Relaxed surfaces of Bi3GeCrVO12 (P21/m)

Miller indices refer to the conventional cell with roughly a = 15.5 Å, b = 7.3 Å, c = 4.8 Å, beta = 97.1°. A slab's termination, or an adsorbate's site, needn't be the most stable one. Unless it was free, the lattice is the bulk crystal's, which may come from another functional.

A (20-1) slab (18 Bi, 6 Cr, 6 Ge, 72 O and 6 V atoms), relaxed in r2SCAN with the first 55 atoms held:
108
Lattice="7.2727 0 0 0 17.2156 0 0 0 29.5175" pbc="T T F"
O 1.818 7.818 11.614
O 5.455 1.015 11.8
O 4.157 5.619 11.913
O 6.752 5.619 11.913
Bi 1.818 4.932 12.147
Ge 5.455 6.797 12.066
O 5.455 14.439 12.071
O 1.818 0.769 12.558
Cr 1.818 8.547 13.043
O 1.818 14.042 13.001
Bi 5.455 9.909 13.12
O 0.515 9.566 13.19
O 3.121 9.566 13.19
O 4.117 12.2 13.297
O 6.792 12.2 13.297
V 5.455 13.249 13.341
Bi 1.818 11.865 13.461
O 5.455 3.665 13.553
O 5.455 7.702 13.569
O 1.818 3.34 14.18
O 1.818 7.377 14.195
Bi 5.455 16.393 14.287
V 1.818 15.009 14.408
O 0.48 16.058 14.452
O 3.156 16.058 14.452
Bi 1.818 1.133 14.629
O 4.152 1.477 14.559
O 6.757 1.477 14.559
Cr 5.455 2.495 14.706
O 5.455 14.216 14.748
O 5.455 10.273 15.191
Bi 5.455 6.11 15.601
Ge 1.818 4.245 15.682
O 1.818 13.818 15.677
O 0.521 5.423 15.836
O 3.116 5.423 15.836
O 1.818 10.027 15.949
O 5.455 3.224 16.134
O 4.157 7.827 16.247
O 6.752 7.827 16.247
Ge 5.455 9.006 16.401
O 5.455 16.648 16.406
Bi 1.818 7.14 16.482
O 1.818 2.978 16.892
O 1.818 16.25 17.335
Cr 1.818 10.755 17.377
O 0.515 11.774 17.524
O 3.121 11.774 17.524
Bi 5.455 12.117 17.454
O 4.117 14.408 17.631
O 6.792 14.408 17.631
V 5.455 15.458 17.675
Bi 1.818 14.074 17.796
O 5.455 5.874 17.888
O 5.455 9.91 17.903
O 1.818 5.826 7.337
O 5.455 12.344 7.982
O 1.818 11.708 8.657
Cr 1.818 6.474 8.769
Bi 5.455 8.172 8.831
O 0.501 7.51 8.948
O 3.135 7.51 8.948
O 4.115 10.005 9.021
O 6.794 10.005 9.021
V 5.455 11.194 9.12
O 5.455 1.345 9.241
Bi 1.818 9.703 9.619
O 1.818 0.951 9.936
O 1.818 5.279 9.906
V 1.818 12.769 9.992
O 0.476 13.783 10.049
O 3.161 13.783 10.049
Bi 5.455 14.21 9.962
O 4.105 16.427 10.281
O 6.804 16.427 10.281
Cr 5.455 0.251 10.381
O 5.455 12.046 10.581
O 5.455 8.106 10.882
Bi 1.818 16.302 10.877
Ge 1.818 2.062 11.275
O 1.818 11.486 11.265
Bi 5.455 3.787 11.418
O 0.511 3.193 11.494
O 3.125 3.193 11.494
O 1.818 5.761 18.355
Bi 5.455 1.305 18.494
O 1.818 9.587 18.554
V 1.818 17.153 18.83
O 0.385 0.979 18.926
O 3.251 0.979 18.926
O 4.156 3.678 18.943
O 6.753 3.678 18.943
Bi 1.818 3.437 19.107
Cr 5.455 4.712 19.077
O 5.455 16.428 19.059
O 5.455 12.391 19.465
Bi 5.455 8.47 19.766
O 1.818 15.949 19.914
Ge 1.818 6.386 20.027
O 0.541 7.608 20.32
O 3.096 7.608 20.32
O 5.455 5.489 20.455
O 4.167 10.027 20.522
O 6.742 10.027 20.522
O 1.818 4.876 20.831
Bi 1.818 9.318 20.768
Ge 5.455 11.292 20.86
O 5.455 12.017 22.364
